Relaxed structures from a DFT study of Co(CO)3(NO) adsorbed on Si-terminated CoSi2(111)

They can include metastable forms and reference structures, such as a clean host or a free molecule. Learned potentials proposed many of the starting structures, and made any amorphous part.

A slab (C3Co37NO4Si72), relaxed in rev-vdW-DF2 with the first 54 atoms held:
117
Lattice="11.3475 0 0 -5.6737 9.8272 0 0 0 30" pbc="T T F"
Si 0 2.184 6
Si 3.783 2.184 6
Si 7.565 2.184 6
Si -1.891 5.46 6
Si 1.891 5.46 6
Si 5.674 5.46 6
Si -3.782 8.735 6
Si 0 8.735 6
Si 3.783 8.735 6
Co 1.891 1.092 6.772
Co 5.674 1.092 6.772
Co 9.456 1.092 6.772
Co 0 4.368 6.772
Co 3.783 4.368 6.772
Co 7.565 4.368 6.772
Co -1.891 7.643 6.772
Co 1.891 7.643 6.772
Co 5.674 7.643 6.772
Si 0 0 7.544
Si 3.783 0 7.544
Si 7.565 0 7.544
Si -1.891 3.276 7.544
Si 1.891 3.276 7.544
Si 5.674 3.276 7.544
Si -3.783 6.552 7.544
Si 0 6.552 7.544
Si 3.783 6.552 7.544
Si 1.891 1.092 9.088
Si 5.674 1.092 9.088
Si 9.456 1.092 9.088
Si 0 4.368 9.088
Si 3.783 4.368 9.088
Si 7.565 4.368 9.088
Si -1.891 7.643 9.088
Si 1.891 7.643 9.088
Si 5.674 7.643 9.088
Co 0 0 9.861
Co 3.783 0 9.861
Co 7.565 0 9.861
Co -1.891 3.276 9.861
Co 1.891 3.276 9.861
Co 5.674 3.276 9.861
Co -3.783 6.552 9.861
Co 0 6.552 9.861
Co 3.783 6.552 9.861
Si 0 2.184 10.633
Si 3.783 2.184 10.633
Si 7.565 2.184 10.633
Si -1.891 5.46 10.633
Si 1.891 5.46 10.633
Si 5.674 5.46 10.633
Si -3.782 8.735 10.633
Si 0 8.735 10.633
Si 3.783 8.735 10.633
Si -1.856 3.255 12.193
Si 1.928 3.255 12.193
Si 5.71 3.254 12.193
Si -3.747 6.529 12.193
Si 0.036 6.53 12.193
Si 3.818 6.529 12.193
Si -5.638 9.806 12.193
Si -1.854 9.806 12.194
Si 1.927 9.806 12.193
Co 0.033 2.165 12.936
Co 3.817 2.165 12.938
Co 7.597 2.164 12.938
Co -1.858 5.44 12.937
Co 1.924 5.44 12.938
Co 5.706 5.439 12.938
Co -3.748 8.715 12.937
Co 0.033 8.716 12.938
Co 3.815 8.715 12.937
Si 1.919 1.075 13.708
Si 5.702 1.075 13.716
Si 9.484 1.075 13.709
Si 0.028 4.352 13.713
Si 3.81 4.351 13.716
Si 7.593 4.351 13.714
Si -1.863 7.626 13.713
Si 1.919 7.627 13.714
Si 5.701 7.626 13.709
Si 0.029 2.166 15.254
Si 3.812 2.166 15.257
Si 7.593 2.166 15.257
Si -1.862 5.441 15.254
Si 1.921 5.442 15.256
Si 5.702 5.441 15.257
Si -3.753 8.717 15.255
Si 0.03 8.718 15.256
Si 3.811 8.717 15.255
Co 1.918 1.074 16.007
Co 5.701 1.077 16.021
Co 9.484 1.075 16.009
Co 3.811 4.349 16.021
Co 7.592 4.35 16.018
Co 0.027 4.351 16.016
Co -1.863 7.626 16.017
Co 1.918 7.626 16.017
Co 5.701 7.626 16.009
Si -1.869 3.262 16.692
Si 1.912 3.262 16.692
Si 5.697 3.263 16.706
Si -3.76 6.537 16.692
Si 0.022 6.537 16.697
Si 3.804 6.538 16.695
Si -5.652 9.813 16.693
Si -1.87 9.812 16.691
Si 1.914 9.813 16.694
O 3.25 1.829 19.621
O 8.17 2.011 19.784
O 5.838 6.035 19.784
N 4.206 2.394 19.958
C 7.153 2.482 20.04
C 5.741 4.918 20.039
Co 5.559 3.185 20.485
C 5.706 3.272 22.271
O 5.777 3.314 23.417

A slab (C3Co37NO4Si72), relaxed in rev-vdW-DF2 with the first 54 atoms held:
117
Lattice="11.3475 0 0 -5.6737 9.8272 0 0 0 30" pbc="T T F"
Si 0 2.184 6
Si 3.783 2.184 6
Si 7.565 2.184 6
Si -1.891 5.46 6
Si 1.891 5.46 6
Si 5.674 5.46 6
Si -3.782 8.735 6
Si 0 8.735 6
Si 3.783 8.735 6
Co 1.891 1.092 6.772
Co 5.674 1.092 6.772
Co 9.456 1.092 6.772
Co 0 4.368 6.772
Co 3.783 4.368 6.772
Co 7.565 4.368 6.772
Co -1.891 7.643 6.772
Co 1.891 7.643 6.772
Co 5.674 7.643 6.772
Si 0 0 7.544
Si 3.783 0 7.544
Si 7.565 0 7.544
Si -1.891 3.276 7.544
Si 1.891 3.276 7.544
Si 5.674 3.276 7.544
Si -3.783 6.552 7.544
Si 0 6.552 7.544
Si 3.783 6.552 7.544
Si 1.891 1.092 9.088
Si 5.674 1.092 9.088
Si 9.456 1.092 9.088
Si 0 4.368 9.088
Si 3.783 4.368 9.088
Si 7.565 4.368 9.088
Si -1.891 7.643 9.088
Si 1.891 7.643 9.088
Si 5.674 7.643 9.088
Co 0 0 9.861
Co 3.783 0 9.861
Co 7.565 0 9.861
Co -1.891 3.276 9.861
Co 1.891 3.276 9.861
Co 5.674 3.276 9.861
Co -3.783 6.552 9.861
Co 0 6.552 9.861
Co 3.783 6.552 9.861
Si 0 2.184 10.633
Si 3.783 2.184 10.633
Si 7.565 2.184 10.633
Si -1.891 5.46 10.633
Si 1.891 5.46 10.633
Si 5.674 5.46 10.633
Si -3.782 8.735 10.633
Si 0 8.735 10.633
Si 3.783 8.735 10.633
Si -1.856 3.255 12.193
Si 1.928 3.255 12.193
Si 5.711 3.255 12.193
Si -3.746 6.53 12.193
Si 0.035 6.531 12.193
Si 3.82 6.531 12.193
Si -5.637 9.805 12.193
Si -1.855 9.805 12.193
Si 1.927 9.807 12.193
Co 0.032 2.164 12.936
Co 3.816 2.164 12.937
Co 7.598 2.165 12.938
Co -1.859 5.441 12.938
Co 1.925 5.441 12.936
Co 5.708 5.441 12.938
Co -3.749 8.715 12.938
Co 0.033 8.716 12.938
Co 3.815 8.716 12.937
Si 1.919 1.076 13.709
Si 5.702 1.076 13.714
Si 9.483 1.076 13.713
Si 0.028 4.352 13.708
Si 3.811 4.352 13.709
Si 7.593 4.352 13.716
Si -1.864 7.627 13.716
Si 1.919 7.628 13.713
Si 5.701 7.627 13.714
Si 0.029 2.167 15.254
Si 3.813 2.167 15.255
Si 7.594 2.168 15.256
Si -1.862 5.443 15.257
Si 1.921 5.443 15.254
Si 5.704 5.443 15.257
Si -3.753 8.717 15.257
Si 0.028 8.718 15.256
Si 3.811 8.719 15.254
Co 1.919 1.076 16.009
Co 5.702 1.076 16.018
Co 9.483 1.076 16.016
Co 0.029 4.351 16.007
Co 3.811 4.352 16.009
Co 7.593 4.354 16.021
Co -1.865 7.626 16.021
Co 1.919 7.628 16.016
Co 5.702 7.627 16.017
Si -1.868 3.262 16.692
Si 1.914 3.263 16.693
Si 5.696 3.263 16.695
Si -3.763 6.54 16.706
Si 0.024 6.539 16.693
Si 3.804 6.539 16.691
Si -5.653 9.814 16.691
Si -1.869 9.814 16.695
Si 1.914 9.814 16.697
O -1.359 5.149 19.634
O 5.063 5.311 19.782
O -3.959 9.337 19.781
N -2.32 5.705 19.971
C 6.078 5.784 20.043
C -3.862 8.222 20.042
Co -3.679 6.491 20.494
C 7.512 6.582 22.279
O 7.434 6.628 23.425

A slab (C3Co37NO4Si72), relaxed in rev-vdW-DF2 with the first 54 atoms held:
117
Lattice="11.3475 0 0 -5.6737 9.8272 0 0 0 30" pbc="T T F"
Si 0 2.184 6
Si 3.783 2.184 6
Si 7.565 2.184 6
Si -1.891 5.46 6
Si 1.891 5.46 6
Si 5.674 5.46 6
Si -3.782 8.735 6
Si 0 8.735 6
Si 3.783 8.735 6
Co 1.891 1.092 6.772
Co 5.674 1.092 6.772
Co 9.456 1.092 6.772
Co 0 4.368 6.772
Co 3.783 4.368 6.772
Co 7.565 4.368 6.772
Co -1.891 7.643 6.772
Co 1.891 7.643 6.772
Co 5.674 7.643 6.772
Si 0 0 7.544
Si 3.783 0 7.544
Si 7.565 0 7.544
Si -1.891 3.276 7.544
Si 1.891 3.276 7.544
Si 5.674 3.276 7.544
Si -3.783 6.552 7.544
Si 0 6.552 7.544
Si 3.783 6.552 7.544
Si 1.891 1.092 9.088
Si 5.674 1.092 9.088
Si 9.456 1.092 9.088
Si 0 4.368 9.088
Si 3.783 4.368 9.088
Si 7.565 4.368 9.088
Si -1.891 7.643 9.088
Si 1.891 7.643 9.088
Si 5.674 7.643 9.088
Co 0 0 9.861
Co 3.783 0 9.861
Co 7.565 0 9.861
Co -1.891 3.276 9.861
Co 1.891 3.276 9.861
Co 5.674 3.276 9.861
Co -3.783 6.552 9.861
Co 0 6.552 9.861
Co 3.783 6.552 9.861
Si 0 2.184 10.633
Si 3.783 2.184 10.633
Si 7.565 2.184 10.633
Si -1.891 5.46 10.633
Si 1.891 5.46 10.633
Si 5.674 5.46 10.633
Si -3.782 8.735 10.633
Si 0 8.735 10.633
Si 3.783 8.735 10.633
Si -1.855 3.256 12.193
Si 1.927 3.256 12.193
Si 5.709 3.256 12.193
Si -3.747 6.532 12.193
Si 0.036 6.532 12.193
Si 3.818 6.532 12.193
Si -5.638 9.807 12.193
Si -1.856 9.808 12.193
Si 1.927 9.808 12.193
Co 0.032 2.166 12.937
Co 3.815 2.167 12.938
Co 7.598 2.166 12.937
Co -1.859 5.442 12.938
Co 1.924 5.442 12.938
Co 5.706 5.442 12.938
Co -3.75 8.718 12.938
Co 0.033 8.718 12.938
Co 3.815 8.718 12.937
Si 1.918 1.078 13.712
Si 5.701 1.078 13.711
Si 9.484 1.077 13.713
Si 0.028 4.353 13.712
Si 3.81 4.353 13.715
Si 7.592 4.353 13.713
Si -1.864 7.629 13.711
Si 1.919 7.629 13.713
Si 5.701 7.629 13.713
Si 0.029 2.17 15.254
Si 3.811 2.171 15.255
Si 7.593 2.17 15.254
Si -1.862 5.444 15.258
Si 1.921 5.444 15.257
Si 5.701 5.444 15.256
Si -3.753 8.72 15.256
Si 0.029 8.721 15.257
Si 3.811 8.72 15.254
Co 1.918 1.078 16.014
Co 5.701 1.079 16.012
Co 9.483 1.079 16.016
Co 0.027 4.353 16.015
Co 3.809 4.354 16.02
Co 7.592 4.353 16.015
Co -1.863 7.629 16.012
Co 1.919 7.63 16.015
Co 5.7 7.63 16.016
Si -1.87 3.265 16.697
Si 1.912 3.264 16.698
Si 5.696 3.264 16.697
Si -3.763 6.54 16.691
Si 0.025 6.54 16.691
Si 3.804 6.542 16.698
Si -5.654 9.818 16.688
Si -1.87 9.819 16.689
Si 1.914 9.818 16.694
O -4.546 9.339 19.835
O -1.868 5.215 19.855
O 0.412 9.22 19.868
C -1.98 6.321 20.149
N -3.56 8.805 20.137
C -0.599 8.752 20.152
Co -2.18 8.041 20.633
C -1.996 7.949 22.415
O -1.9 7.907 23.559

A slab (C3Co37NO4Si72), relaxed in rev-vdW-DF2 with the first 54 atoms held:
117
Lattice="11.3475 0 0 -5.6737 9.8272 0 0 0 30" pbc="T T F"
Si 0 2.184 6
Si 3.783 2.184 6
Si 7.565 2.184 6
Si -1.891 5.46 6
Si 1.891 5.46 6
Si 5.674 5.46 6
Si -3.782 8.735 6
Si 0 8.735 6
Si 3.783 8.735 6
Co 1.891 1.092 6.772
Co 5.674 1.092 6.772
Co 9.456 1.092 6.772
Co 0 4.368 6.772
Co 3.783 4.368 6.772
Co 7.565 4.368 6.772
Co -1.891 7.643 6.772
Co 1.891 7.643 6.772
Co 5.674 7.643 6.772
Si 0 0 7.544
Si 3.783 0 7.544
Si 7.565 0 7.544
Si -1.891 3.276 7.544
Si 1.891 3.276 7.544
Si 5.674 3.276 7.544
Si -3.783 6.552 7.544
Si 0 6.552 7.544
Si 3.783 6.552 7.544
Si 1.891 1.092 9.088
Si 5.674 1.092 9.088
Si 9.456 1.092 9.088
Si 0 4.368 9.088
Si 3.783 4.368 9.088
Si 7.565 4.368 9.088
Si -1.891 7.643 9.088
Si 1.891 7.643 9.088
Si 5.674 7.643 9.088
Co 0 0 9.861
Co 3.783 0 9.861
Co 7.565 0 9.861
Co -1.891 3.276 9.861
Co 1.891 3.276 9.861
Co 5.674 3.276 9.861
Co -3.783 6.552 9.861
Co 0 6.552 9.861
Co 3.783 6.552 9.861
Si 0 2.184 10.633
Si 3.783 2.184 10.633
Si 7.565 2.184 10.633
Si -1.891 5.46 10.633
Si 1.891 5.46 10.633
Si 5.674 5.46 10.633
Si -3.782 8.735 10.633
Si 0 8.735 10.633
Si 3.783 8.735 10.633
Si -1.856 3.253 12.193
Si 1.927 3.253 12.193
Si 5.709 3.254 12.193
Si -3.747 6.53 12.193
Si 0.036 6.53 12.193
Si 3.818 6.53 12.193
Si -5.638 9.805 12.193
Si -1.855 9.805 12.193
Si 1.927 9.805 12.193
Co 0.032 2.163 12.938
Co 3.816 2.163 12.938
Co 7.597 2.163 12.938
Co -1.859 5.439 12.938
Co 1.924 5.439 12.938
Co 5.706 5.44 12.936
Co -3.75 8.715 12.937
Co 0.033 8.716 12.938
Co 3.815 8.715 12.937
Si 1.919 1.074 13.712
Si 5.701 1.075 13.715
Si 9.483 1.074 13.712
Si 0.027 4.351 13.711
Si 3.81 4.35 13.711
Si 7.592 4.35 13.711
Si -1.864 7.627 13.713
Si 1.919 7.627 13.713
Si 5.701 7.626 13.713
Si 0.028 2.166 15.256
Si 3.812 2.164 15.256
Si 7.592 2.164 15.256
Si -1.863 5.442 15.257
Si 1.92 5.442 15.257
Si 5.702 5.441 15.254
Si -3.753 8.716 15.254
Si 0.028 8.718 15.257
Si 3.81 8.716 15.254
Co 1.918 1.073 16.015
Co 5.701 1.074 16.02
Co 9.483 1.074 16.015
Co 0.027 4.351 16.012
Co 3.81 4.35 16.012
Co 7.591 4.35 16.013
Co -1.865 7.626 16.015
Co 1.919 7.626 16.016
Co 5.701 7.625 16.016
Si -1.872 3.259 16.689
Si 1.915 3.259 16.689
Si 5.695 3.263 16.698
Si -3.762 6.537 16.696
Si 0.022 6.54 16.692
Si 3.805 6.537 16.696
Si -5.652 9.81 16.687
Si -1.871 9.813 16.698
Si 1.914 9.812 16.698
O 0.044 1.125 19.831
O 2.351 5.48 19.846
O -2.264 5.476 19.856
N 0.045 2.244 20.144
C 1.444 4.839 20.143
C -1.355 4.837 20.151
Co 0.047 3.822 20.638
C 0.055 4.041 22.419
O 0.062 4.154 23.562

A slab (C3Co37NO4Si72), relaxed in rev-vdW-DF2 with the first 54 atoms held:
117
Lattice="11.3475 0 0 -5.6737 9.8272 0 0 0 30" pbc="T T F"
Si 0 2.184 6
Si 3.783 2.184 6
Si 7.565 2.184 6
Si -1.891 5.46 6
Si 1.891 5.46 6
Si 5.674 5.46 6
Si -3.782 8.735 6
Si 0 8.735 6
Si 3.783 8.735 6
Co 1.891 1.092 6.772
Co 5.674 1.092 6.772
Co 9.456 1.092 6.772
Co 0 4.368 6.772
Co 3.783 4.368 6.772
Co 7.565 4.368 6.772
Co -1.891 7.643 6.772
Co 1.891 7.643 6.772
Co 5.674 7.643 6.772
Si 0 0 7.544
Si 3.783 0 7.544
Si 7.565 0 7.544
Si -1.891 3.276 7.544
Si 1.891 3.276 7.544
Si 5.674 3.276 7.544
Si -3.783 6.552 7.544
Si 0 6.552 7.544
Si 3.783 6.552 7.544
Si 1.891 1.092 9.088
Si 5.674 1.092 9.088
Si 9.456 1.092 9.088
Si 0 4.368 9.088
Si 3.783 4.368 9.088
Si 7.565 4.368 9.088
Si -1.891 7.643 9.088
Si 1.891 7.643 9.088
Si 5.674 7.643 9.088
Co 0 0 9.861
Co 3.783 0 9.861
Co 7.565 0 9.861
Co -1.891 3.276 9.861
Co 1.891 3.276 9.861
Co 5.674 3.276 9.861
Co -3.783 6.552 9.861
Co 0 6.552 9.861
Co 3.783 6.552 9.861
Si 0 2.184 10.633
Si 3.783 2.184 10.633
Si 7.565 2.184 10.633
Si -1.891 5.46 10.633
Si 1.891 5.46 10.633
Si 5.674 5.46 10.633
Si -3.782 8.735 10.633
Si 0 8.735 10.633
Si 3.783 8.735 10.633
Si -1.856 3.254 12.193
Si 1.927 3.254 12.194
Si 5.709 3.254 12.193
Si -3.746 6.53 12.193
Si 0.035 6.53 12.193
Si 3.818 6.53 12.193
Si -5.637 9.806 12.193
Si -1.856 9.806 12.193
Si 1.926 9.806 12.193
Co 0.032 2.164 12.938
Co 3.815 2.164 12.938
Co 7.597 2.164 12.938
Co -1.859 5.44 12.938
Co 1.923 5.44 12.937
Co 5.707 5.439 12.937
Co -3.749 8.716 12.938
Co 0.032 8.716 12.938
Co 3.815 8.717 12.937
Si 1.918 1.076 13.715
Si 5.701 1.076 13.715
Si 9.483 1.076 13.714
Si 0.027 4.351 13.714
Si 3.809 4.351 13.71
Si 7.592 4.351 13.714
Si -1.864 7.627 13.715
Si 1.918 7.627 13.71
Si 5.701 7.627 13.709
Si 0.028 2.166 15.255
Si 3.811 2.165 15.257
Si 7.593 2.166 15.256
Si -1.863 5.442 15.256
Si 1.919 5.442 15.255
Si 5.702 5.442 15.255
Si -3.754 8.718 15.257
Si 0.027 8.718 15.257
Si 3.811 8.718 15.255
Co 1.918 1.075 16.018
Co 5.7 1.075 16.019
Co 9.482 1.076 16.017
Co 0.026 4.351 16.017
Co 3.809 4.351 16.01
Co 7.592 4.351 16.017
Co -1.865 7.627 16.018
Co 1.918 7.627 16.009
Co 5.7 7.627 16.009
Si -1.87 3.262 16.698
Si 1.912 3.263 16.694
Si 5.695 3.263 16.695
Si -3.762 6.537 16.693
Si 0.022 6.538 16.694
Si 3.804 6.538 16.694
Si -5.653 9.814 16.694
Si -1.871 9.813 16.701
Si 1.913 9.813 16.694
O 3.72 2.656 19.752
O -4.226 8.388 19.753
O 0.452 8.466 19.755
C 3.738 1.584 20.169
C -3.307 8.941 20.169
C -0.484 8.988 20.171
Co -1.91 9.781 20.925
N -1.913 9.78 22.576
O -1.916 9.778 23.737
